Relaxed structures from a DFT study of GaN (P63mc); wurtzite structure, in uniaxial strain normal to (10-10)

They can include metastable forms, forms that only their symmetry keeps from distorting, and reference structures, such as a clean host or a free molecule. Many lattices were held, and may come from another functional.

The crystal (GaN), relaxed in r2SCAN with its uniaxial tensile strain held at 1.2% and no other strain:
{"group": "Cmc2_1", "cell": {"a": 3.187, "b": 5.587, "c": 5.192}, "sites": [["Ga", "4a", 0, 0.3338, 0.0003], ["N", "4a", 0, 0.3343, 0.6227]]}

The crystal (GaN), relaxed in r2SCAN with its uniaxial tensile strain held at 3% and no other strain:
{"group": "Cmc2_1", "cell": {"a": 3.187, "b": 5.686, "c": 5.192}, "sites": [["Ga", "4a", 0, 0.1661, 0.501], ["N", "4a", 0, 0.1639, 0.122]]}

The crystal (GaN), relaxed in r2SCAN with its uniaxial tensile strain held at 6% and no other strain:
{"group": "Cmc2_1", "cell": {"a": 3.187, "b": 5.852, "c": 5.192}, "sites": [["Ga", "4a", 0, 0.3343, 0.0018], ["N", "4a", 0, 0.3378, 0.6212]]}

The crystal (GaN), relaxed in r2SCAN with its uniaxial tensile strain held at 9% and no other strain:
{"group": "Cmc2_1", "cell": {"a": 3.187, "b": 6.018, "c": 5.192}, "sites": [["Ga", "4a", 0, 0.3336, 0.0024], ["N", "4a", 0, 0.3395, 0.6206]]}

The crystal (GaN), relaxed in r2SCAN with its uniaxial tensile strain held at 12% and no other strain:
{"group": "Cmc2_1", "cell": {"a": 3.187, "b": 6.183, "c": 5.192}, "sites": [["Ga", "4a", 0, 0.3329, 0.0026], ["N", "4a", 0, 0.3399, 0.6204]]}

The crystal (GaN), relaxed in r2SCAN with its uniaxial tensile strain held at 15% and no other strain:
{"group": "Cmc2_1", "cell": {"a": 3.187, "b": 6.349, "c": 5.192}, "sites": [["Ga", "4a", 0, 0.3291, 0.0022], ["N", "4a", 0, 0.3398, 0.6208]]}

The crystal (GaN), relaxed in r2SCAN with its uniaxial tensile strain held at 18% and no other strain:
{"group": "Cmc2_1", "cell": {"a": 3.187, "b": 6.514, "c": 5.192}, "sites": [["Ga", "4a", 0, 0.3225, 0.0009], ["N", "4a", 0, 0.3361, 0.6221]]}

The crystal (GaN), relaxed in r2SCAN with its uniaxial tensile strain held at 21% and no other strain:
{"group": "Cmc2_1", "cell": {"a": 3.187, "b": 6.68, "c": 5.192}, "sites": [["Ga", "4a", 0, 0.3031, 0.9963], ["N", "4a", 0, 0.3272, 0.6267]]}

The crystal (GaN), relaxed in r2SCAN with its uniaxial tensile strain held at 16.2% and no other strain:
{"group": "Cmc2_1", "cell": {"a": 3.187, "b": 6.415, "c": 5.192}, "sites": [["Ga", "4a", 0, 0.3272, 0.0019], ["N", "4a", 0, 0.3384, 0.6211]]}

The crystal (GaN), relaxed in PBEsol with its uniaxial tensile strain held at 1.2% and no other strain:
{"group": "Cmc2_1", "cell": {"a": 3.186, "b": 5.584, "c": 5.19}, "sites": [["Ga", "4a", 0, 0.3337, 0.0003], ["N", "4a", 0, 0.3345, 0.6227]]}

The crystal (GaN), relaxed in PBEsol with its uniaxial tensile strain held at 3% and no other strain:
{"group": "Cmc2_1", "cell": {"a": 3.186, "b": 5.683, "c": 5.19}, "sites": [["Ga", "4a", 0, 0.334, 0.001], ["N", "4a", 0, 0.336, 0.622]]}

The crystal (GaN), relaxed in PBEsol with its uniaxial tensile strain held at 6% and no other strain:
{"group": "Cmc2_1", "cell": {"a": 3.186, "b": 5.849, "c": 5.19}, "sites": [["Ga", "4a", 0, 0.3345, 0.0019], ["N", "4a", 0, 0.3379, 0.6211]]}

The crystal (GaN), relaxed in PBEsol with its uniaxial tensile strain held at 9% and no other strain:
{"group": "Cmc2_1", "cell": {"a": 3.186, "b": 6.014, "c": 5.19}, "sites": [["Ga", "4a", 0, 0.3339, 0.0025], ["N", "4a", 0, 0.3397, 0.6205]]}

The crystal (GaN), relaxed in PBEsol with its uniaxial tensile strain held at 12% and no other strain:
{"group": "Cmc2_1", "cell": {"a": 3.186, "b": 6.18, "c": 5.19}, "sites": [["Ga", "4a", 0, 0.333, 0.0028], ["N", "4a", 0, 0.3405, 0.6202]]}

The crystal (GaN), relaxed in PBEsol with its uniaxial tensile strain held at 15% and no other strain:
{"group": "Cmc2_1", "cell": {"a": 3.186, "b": 6.345, "c": 5.19}, "sites": [["Ga", "4a", 0, 0.3303, 0.0025], ["N", "4a", 0, 0.3399, 0.6205]]}

The crystal (GaN), relaxed in PBEsol with its uniaxial tensile strain held at 18% and no other strain:
{"group": "Cmc2_1", "cell": {"a": 3.186, "b": 6.511, "c": 5.19}, "sites": [["Ga", "4a", 0, 0.3235, 0.0013], ["N", "4a", 0, 0.3372, 0.6217]]}

The crystal (GaN), relaxed in PBEsol with its uniaxial tensile strain held at 21% and no other strain:
{"group": "Cmc2_1", "cell": {"a": 3.186, "b": 6.676, "c": 5.19}, "sites": [["Ga", "4a", 0, 0.3095, 0.9981], ["N", "4a", 0, 0.3303, 0.6249]]}

The crystal (GaN), relaxed in PBEsol with its uniaxial tensile strain held at 16.44% and no other strain:
{"group": "Cmc2_1", "cell": {"a": 3.186, "b": 6.425, "c": 5.19}, "sites": [["Ga", "4a", 0, 0.3273, 0.0021], ["N", "4a", 0, 0.339, 0.6209]]}

The crystal (GaN), relaxed in RPBE with its uniaxial tensile strain held at 1.2% and no other strain:
{"group": "Cmc2_1", "cell": {"a": 3.245, "b": 5.688, "c": 5.286}, "sites": [["Ga", "4a", 0, 0.3336, 0.0004], ["N", "4a", 0, 0.3344, 0.6226]]}

The crystal (GaN), relaxed in RPBE with its uniaxial tensile strain held at 3% and no other strain:
{"group": "Cmc2_1", "cell": {"a": 3.245, "b": 5.79, "c": 5.286}, "sites": [["Ga", "4a", 0, 0.3338, 0.0009], ["N", "4a", 0, 0.3359, 0.6221]]}

The crystal (GaN), relaxed in RPBE with its uniaxial tensile strain held at 6% and no other strain:
{"group": "Cmc2_1", "cell": {"a": 3.245, "b": 5.958, "c": 5.286}, "sites": [["Ga", "4a", 0, 0.1661, 0.5017], ["N", "4a", 0, 0.1622, 0.1213]]}

The crystal (GaN), relaxed in RPBE with its uniaxial tensile strain held at 9% and no other strain:
{"group": "Cmc2_1", "cell": {"a": 3.245, "b": 6.127, "c": 5.286}, "sites": [["Ga", "4a", 0, 0.167, 0.502], ["N", "4a", 0, 0.1607, 0.121]]}

The crystal (GaN), relaxed in RPBE with its uniaxial tensile strain held at 12% and no other strain:
{"group": "Cmc2_1", "cell": {"a": 3.245, "b": 6.295, "c": 5.286}, "sites": [["Ga", "4a", 0, 0.1692, 0.5019], ["N", "4a", 0, 0.1607, 0.1211]]}

The crystal (GaN), relaxed in RPBE with its uniaxial tensile strain held at 18% and no other strain:
{"group": "Cmc2_1", "cell": {"a": 3.245, "b": 6.633, "c": 5.286}, "sites": [["Ga", "4a", 0, 0.3157, 0.9992], ["N", "4a", 0, 0.3334, 0.6238]]}

The crystal (GaN), relaxed in RPBE with its uniaxial tensile strain held at 16.5% and no other strain:
{"group": "Cmc2_1", "cell": {"a": 3.245, "b": 6.548, "c": 5.286}, "sites": [["Ga", "4a", 0, 0.1778, 0.5006], ["N", "4a", 0, 0.1637, 0.1224]]}

The crystal (GaN), relaxed in RPBE with its uniaxial tensile strain held at 15% and no other strain:
{"group": "Cmc2_1", "cell": {"a": 3.245, "b": 6.464, "c": 5.286}, "sites": [["Ga", "4a", 0, 0.174, 0.5012], ["N", "4a", 0, 0.162, 0.1218]]}
